Relaxed structures: amorphous Hf43Zr33Al24 oxide

A learned potential made each cell by melting and quenching, and DFT then relaxed it at 0 K.

A cell of the glass, with its volume free (Al8Hf15O64Zr11), relaxed in r2SCAN+rVV10:
98
Lattice="10.562 0 0 0 10.562 0 0 0 10.562" pbc="T T T"
O 3.499 0.326 0.096
Al 0.06 8.5 0.599
Zr 7.442 10.236 0.613
O 5.071 2.807 0.726
Hf 10.554 1.443 0.902
O 9.335 5.59 0.906
Zr 8.01 7.159 1.022
O 1.961 2.133 1.06
O 5.943 6.598 1.063
O 1.578 7.603 1.175
Al 3.7 1.737 1.341
O 0.83 10.014 1.305
Hf 2.884 9.323 1.396
O 10.449 3.279 1.742
Zr 6.026 4.376 1.695
O 1.74 5.107 1.679
O 7.857 3.309 1.882
O 9.669 8.02 2.088
O 7.012 8.671 2.22
Al 1.696 3.396 2.296
O 6.712 0.582 2.363
O 9.319 0.646 2.424
O 3.499 0.314 2.588
Hf 9.26 4.638 2.72
O 3.621 7.873 2.747
O 7.552 5.892 2.805
O 3.413 2.957 2.936
O 4.756 5.382 2.957
Hf 1.828 6.614 3.091
Zr 5.551 7.23 3.126
Hf 10.066 9.559 3.354
Hf 7.551 2.103 3.486
O 6.001 3.281 3.494
Al 6.872 9.903 3.634
O 1.19 2.498 3.799
O 10.48 5.848 3.898
O 1.059 8.307 3.95
Zr 2.76 1.196 4.32
O 9.108 3.159 4.294
O 2.677 5.435 4.442
O 5.652 8.941 4.38
O 8.427 9.418 4.495
Hf 4.416 4.102 4.556
O 0.661 0.121 4.683
O 6.855 0.815 4.983
O 4.282 2.111 5.22
O 5.436 6.6 5.231
Hf 0.004 2.156 5.424
O 3.207 9.927 5.417
Al 10.125 6.082 5.655
O 6.118 3.846 5.979
Hf 1.388 9.043 5.955
O 2.728 7.501 6.128
Zr 4.566 8.555 6.081
O 1.905 1.792 6.183
O 8.616 5.498 6.21
O 9.262 0.934 6.275
O 0.783 4.977 6.311
Al 2.416 5.759 6.255
O 3.689 4.558 6.512
Zr 6.719 5.685 6.517
O 10.408 7.655 6.543
Hf 7.75 10.008 6.46
Zr 5.547 1.746 6.752
O 7.613 8.011 6.98
O 5.756 10.136 6.955
O 0.022 2.783 7.415
O 1.349 9.988 7.66
O 7.257 1.451 7.848
O 3.931 0.888 7.974
Al 0.901 4.254 7.979
Hf 1.975 1.283 8.096
O 4.56 8.225 8.091
O 2.173 5.726 8.19
O 5.587 5.736 8.221
O 8.92 9.941 8.152
Hf 9.268 1.515 8.333
Hf 9.219 7.996 8.347
O 5.299 2.994 8.44
Hf 3.918 4.45 8.51
O 2.28 3.253 8.705
O 8.522 3.361 8.969
Zr 4.726 10 9.238
O 0.048 4.908 9.384
O 8.201 6.563 9.401
O 0.401 1.21 9.497
O 0.379 7.648 9.589
Zr 5.231 7.054 9.736
Hf 6.75 2.591 9.755
Al 8.807 4.889 9.845
O 6.077 0.68 10.123
O 6.411 8.76 10.066
O 3.706 5.64 10.181
Zr 1.586 6.057 10.235
O 8.574 1.259 10.438
O 6.972 4.528 10.427
O 3.819 8.436 10.443
O 8.951 8.884 10.517

A cell of the glass, with its volume free (Al8Hf15O66Zr12), relaxed in r2SCAN+rVV10:
101
Lattice="10.6997 0 0 0 10.6997 0 0 0 10.6997" pbc="T T T"
O 8.933 5.393 0.087
O 6.638 10.678 0.178
O 9.11 0.472 0.288
O 8.124 2.86 0.308
O 0.002 8.338 0.569
Al 1.947 0.657 0.67
Al 4.245 5.958 0.74
O 10.662 3.306 0.764
O 5.652 4.774 0.806
O 8.164 8.353 0.876
O 2.906 4.876 1.193
O 5.454 1.929 1.27
O 2.201 2.249 1.406
Hf 7.452 1.357 1.521
Zr 6.216 8.745 1.455
Al 9.774 4.707 1.553
Zr 9.574 9.803 1.672
O 5.205 7.007 1.767
O 0.817 0.087 1.855
O 0.272 5.985 1.915
Zr 4.016 3.218 2.044
Al 0.655 7.674 2.072
O 4.856 9.899 2.272
O 8.284 4.877 2.573
O 7.689 10.119 2.622
O 9.339 1.27 2.771
Zr 0.623 2.093 2.785
Hf 6.404 5.57 2.931
O 2.041 7.456 3.13
O 10.5 3.908 3.187
O 10.217 8.533 3.206
O 4.802 4.494 3.302
O 3.731 1.613 3.373
O 6.68 1.603 3.478
Zr 1.504 5.463 3.549
O 2.264 3.562 3.647
O 6.827 7.442 3.682
Hf 5.168 0.305 3.84
Zr 8.314 0.696 4.509
Zr 9.124 4.433 4.642
O 10.507 6.101 4.576
O 0.876 1.516 4.681
O 7.033 4.705 4.717
Al 10.219 7.819 4.807
O 4.655 8.946 5.104
Zr 2.787 2.273 5.21
O 2.734 6.062 5.157
O 8.777 2.449 5.316
O 6.669 10.363 5.384
Hf 6.769 8.19 5.505
O 4.261 0.932 5.586
Zr 2.872 8.054 5.622
O 8.801 8.195 5.832
O 0.827 8.487 5.841
O 9.568 10.647 5.889
O 0.004 3.779 6.17
O 3.62 3.78 6.337
O 8.724 5.425 6.416
O 6.051 6.619 6.54
Hf 10.491 1.71 6.598
Zr 6.828 4.758 6.722
Al 2.807 5.295 6.79
O 6.099 2.82 6.932
O 1.86 1.629 7.004
Hf 5.058 10.475 6.961
O 3.268 9.562 7.202
O 1.222 5.939 7.255
O 3.523 6.94 7.38
Hf 10.104 9.047 7.45
O 6.164 8.818 7.593
Hf 10.215 4.996 7.742
O 0.14 0.146 7.964
O 8.894 1.668 8.144
Al 7.213 2.155 8.15
O 4.086 1.127 8.268
Hf 4.371 3.273 8.273
O 8.056 4.002 8.342
O 9.99 7.046 8.324
Zr 2.101 0.071 8.447
O 6.474 0.455 8.401
O 5.516 4.995 8.509
O 2.831 4.583 8.58
Hf 5.396 7.131 8.594
O 1.255 8.78 8.658
O 0.187 3.39 8.797
Hf 1.942 6.907 8.933
O 8.64 9.098 8.924
Al 7.007 9.662 9.231
O 7.22 6.561 9.422
O 6.085 2.68 9.472
Hf 9.8 2.043 9.945
O 1.086 1.34 9.99
O 0.913 5.655 10.015
O 3.772 6.82 9.973
O 5.762 8.615 10.043
Hf 7.128 4.547 10.089
Hf 9.124 7.309 10.132
Hf 4.965 1.024 10.215
O 3.661 2.786 10.179
Zr 1.754 3.766 10.299
O 3.216 10.619 10.426

A cell of the glass, with its volume free (Al8Hf15O64Zr11), relaxed in r2SCAN+rVV10:
98
Lattice="10.5857 0 0 0 10.5857 0 0 0 10.5857" pbc="T T T"
O 8.735 8.428 0.149
O 3.874 9.808 0.06
Zr 1.982 0.064 0.23
Zr 7.515 4.846 0.231
O 5.469 4.087 0.43
O 2.972 1.789 0.692
O 8.45 2.974 0.653
O 0.618 9.029 0.667
Zr 4.974 2.207 0.767
O 9.325 5.751 0.757
Al 0.211 4.681 0.906
Hf 4.165 5.641 1.06
O 1.169 6.155 1.259
Hf 5.125 8.681 1.339
Hf 8.035 10.294 1.349
O 5.937 6.773 1.448
O 6.536 1.132 1.508
Hf 10.156 7.502 1.589
O 2.953 4.304 1.801
O 1.059 0.796 1.949
O 3.546 7.505 1.95
O 0.616 3.739 2.347
O 7.204 4.609 2.292
O 6.774 9.138 2.406
Hf 2.263 2.394 2.648
O 8.93 0.998 2.683
O 9.293 9.126 2.664
O 4.396 2.302 2.755
Hf 7.904 2.797 2.788
O 4.339 9.881 2.77
Al 6.418 6.151 3.073
O 4.914 5.266 3.329
Zr 1.712 5.354 3.251
O 8.084 6.752 3.301
O 0.021 6.631 3.398
O 1.223 9.155 3.543
Zr 0.023 0.15 3.628
Hf 3.024 8.568 3.699
O 9.109 3.842 3.993
Hf 4.941 0.825 4.072
O 6.44 2.346 4.054
Hf 7.84 8.623 4.124
O 2.857 0.973 4.165
O 2.749 3.662 4.351
O 2.678 6.731 4.443
O 0.57 1.961 4.466
O 6.02 7.588 4.535
Zr 9.312 5.78 4.708
Hf 4.962 3.935 4.78
O 0.699 4.977 5.128
O 6.529 10.153 5.088
O 9.279 9.861 5.181
Al 10.147 3.171 5.355
O 3.791 9.396 5.379
O 4.57 2.064 5.722
O 6.635 4.535 5.714
O 8.813 7.497 5.688
Zr 2.455 2.108 5.917
O 8.769 2.1 5.89
Hf 5.474 8.568 6.299
Zr 2.155 6.103 6.386
O 1.02 8.076 6.433
Zr 7.916 0.41 6.499
O 9.285 4.531 6.473
O 3.859 4.877 6.456
Al 9.894 8.623 6.586
O 1.474 0.4 6.682
O 0.66 2.863 6.919
O 3.635 7.384 7.132
Hf 7.567 3.535 7.189
Zr 2.498 9.29 7.24
O 6.6 1.677 7.296
O 6.222 7.043 7.379
O 7.082 9.358 7.514
O 9.737 10.324 7.572
Al 0.205 1.243 7.739
O 3.205 2.16 7.787
O 4.469 9.775 7.814
Al 4.943 2.206 7.863
O 1.127 5.637 8.002
Hf 4.905 5.717 8.127
O 5.693 3.836 8.172
Hf 10.355 4.277 8.252
O 9.418 7.976 8.275
O 9.326 2.28 8.365
O 8.387 4.582 8.845
Zr 7.447 7.874 8.937
O 1.616 9.39 8.999
Al 5.057 10.207 9.374
O 5.222 1.352 9.472
Hf 10.138 9.46 9.524
O 0.577 0.983 9.553
O 6.572 6.217 9.611
O 3.838 6.011 9.744
Al 9.605 2.094 10.13
O 0.191 3.586 10.133
O 6.292 9.203 10.18
O 8.926 0.403 10.289

A cell of the glass, with its volume free (Al8Hf15O64Zr11), relaxed in r2SCAN+rVV10:
98
Lattice="10.5964 0 0 0 10.5964 0 0 0 10.5964" pbc="T T T"
O 1.068 0.8 0.166
O 3.614 6.03 0.204
Hf 2.988 0.018 0.383
O 0.773 6.65 0.366
Hf 6.494 0.06 0.474
O 7.016 3.987 0.623
O 1.415 4.026 0.696
O 2.344 8.706 0.688
Hf 5.079 3.039 0.799
O 3.305 2 0.948
O 9.989 2.686 0.947
O 8.474 10.539 0.92
O 4.731 9.893 1.154
O 10.346 9.016 1.353
Zr 1.321 2.229 1.779
O 6.415 1.824 1.851
Zr 8.355 3.396 2.029
Al 3.843 5.828 1.961
Hf 0.592 5.466 2.07
O 2.129 0.113 2.353
O 4.416 4.199 2.358
O 5.216 6.834 2.419
O 9.202 5.107 2.475
O 2.326 6.521 2.49
O 7.966 7.618 2.499
Hf 1.391 8.498 2.503
O 6.744 10.035 2.538
Hf 8.766 9.337 2.625
Zr 5.091 8.809 3.047
O 1.293 3.931 3.175
O 8.709 1.803 3.272
Al 7.034 1.052 3.404
O 6.892 4.084 3.434
Zr 7.028 6.156 3.491
O 0.143 7.123 3.516
O 3.104 8.826 3.547
O 10.477 9.742 3.831
O 0.998 1.65 3.91
O 3.49 2.109 4.152
Hf 2.9 0.197 4.311
Hf 5.095 3.506 4.501
O 8.024 10.441 4.531
Hf 9.899 0.88 4.641
Al 2.011 3.129 4.574
O 6.065 7.92 4.609
O 4.829 10.239 4.586
O 6.143 1.754 4.713
O 5.698 5.487 5.044
O 8.307 6.125 5.119
O 3.213 4.324 5.228
Zr 10.138 6.977 5.448
O 0.83 5.777 6.14
Hf 4.861 7.061 6.099
O 3.124 8.014 6.144
Zr 6.402 10.45 6.054
O 2.056 0.1 6.166
O 1.25 2.885 6.199
O 8.736 3.362 6.151
O 5.714 3.573 6.537
Hf 7.445 4.824 6.522
O 9.933 0.819 6.622
O 0.079 8.585 6.6
O 8.069 9.255 6.915
Zr 2.208 4.608 7.067
O 5.641 8.695 7.13
O 7.03 1.346 7.274
O 4.818 0.408 7.395
Hf 1.972 8.937 7.408
O 3.828 5.715 7.505
O 6.258 6.348 7.478
Al 9.623 9.842 7.57
Zr 1.499 1.483 7.668
O 8.855 6.329 7.675
Zr 8.751 2.217 7.81
O 3.112 2.657 7.985
Zr 5.217 2.323 8.052
Zr 7.417 7.928 8.312
O 7.558 3.84 8.463
Al 4.761 9.489 8.521
O 0.607 10.227 8.452
O 0.985 4.862 8.737
O 1.538 7.49 8.723
O 0.031 2.484 8.769
O 8.832 0.404 8.926
O 3.088 10.191 8.947
Hf 10.392 6.517 9.102
O 4.073 7.874 9.143
Hf 4.905 5.968 9.199
O 9.373 8.432 9.191
O 6.336 9.384 9.49
O 4.941 3.966 9.572
Al 7.701 4.874 9.891
O 6.833 6.404 9.862
O 5.563 1.476 9.982
Al 0.201 3.746 10.024
O 9.433 4.965 10.141
Al 2.469 7.306 10.245
Hf 10.092 10.205 10.298

A cell of the glass, with its volume free (Al10Hf15O67Zr11), relaxed in r2SCAN+rVV10:
103
Lattice="10.6572 0 0 0 10.6572 0 0 0 10.6572" pbc="T T T"
O 9.328 7.625 0.03
O 2.557 3.039 0.106
O 0.342 5.22 0.243
O 7.264 9.418 0.282
O 5.36 6.659 0.36
Hf 6.58 5.053 0.468
O 8.228 3.695 0.729
O 4.89 9.183 0.83
O 6.728 1.321 1.009
O 9.427 10.019 1.238
O 1.051 0.978 1.353
O 1.037 7.39 1.415
Zr 4.022 2.901 1.545
Hf 3.755 7.603 1.638
O 7.609 6.254 1.774
Hf 0.685 9.428 1.773
Hf 8.441 8.152 1.892
Hf 1.263 5.427 2.081
Hf 5.87 10.46 2.139
O 4.208 0.972 2.213
O 2.707 9.267 2.243
O 6.027 4.01 2.309
Hf 7.764 2.51 2.399
O 3.121 4.385 2.435
O 0.457 3.569 2.527
Al 0.768 1.845 2.884
O 10.024 8.375 3.04
O 7.185 9.235 3.039
O 9.389 1.52 3.11
O 2.663 6.645 3.116
O 5.233 6.952 3.124
O 10.491 5.902 3.416
O 6.442 1.548 3.606
Hf 6.862 5.48 3.576
O 0.88 10.572 3.624
O 2.417 1.861 3.674
O 8.245 4.001 3.797
O 4.944 9.586 3.843
Hf 3.084 10.556 3.768
Al 6.12 8.211 4.136
O 7.784 7.162 4.178
Zr 10.191 4.15 4.388
Zr 3.663 5.415 4.424
Hf 10.02 0.541 4.812
O 0.351 2.36 4.809
O 4.157 3.371 4.898
Hf 9.783 7.338 4.861
Al 5.484 2.164 4.995
O 1.807 4.55 5.097
O 5.619 5.434 5.114
O 9.382 9.404 5.287
O 4.264 0.893 5.425
O 2.864 9.373 5.455
Zr 2.373 2.54 5.649
O 10.055 5.428 5.893
O 0.89 7.538 5.856
O 5.728 8.038 5.905
O 6.741 2.768 6.106
O 3.423 6.201 6.294
O 0.954 0.592 6.4
O 9.032 1.136 6.503
Zr 4.735 9.743 6.474
O 6.69 10.63 6.458
O 8.829 7.537 6.654
Al 5.391 6.211 6.781
Zr 1.257 5.666 6.89
Zr 1.397 9.205 6.939
Hf 8.339 9.424 7.048
O 7.181 5.668 7.083
Al 7.424 1.484 7.178
O 0.899 3.401 7.193
O 3.29 2.128 7.54
Al 6.906 3.954 7.508
O 5.173 4.536 7.775
Zr 10.486 1.921 7.864
O 3.126 9.844 7.884
Al 8.394 6.529 8.05
O 10.157 9.55 8.007
O 8.702 3.351 8.055
O 1.743 7.443 8.228
O 4.871 7.189 8.297
O 6.399 2.311 8.487
O 2.615 5.037 8.562
O 10.125 5.977 8.564
O 8.101 0.329 8.746
Al 3.046 0.738 8.651
O 7.75 8.189 8.701
O 5.51 9.865 8.658
Al 3.272 6.684 8.802
Zr 3.927 3.501 8.92
O 1.391 1.01 9.096
O 7.712 5.508 9.535
Zr 6.23 0.794 9.743
O 4.241 1.304 9.808
Zr 5.929 8.242 9.822
O 10.37 2.566 9.889
Hf 9.444 4.347 9.852
Hf 9.231 9.54 9.96
Hf 0.652 7.16 10.094
O 0.646 9.217 10.33
O 2.882 7.016 10.496
Al 1.199 1.936 10.589
O 5.078 3.76 10.607
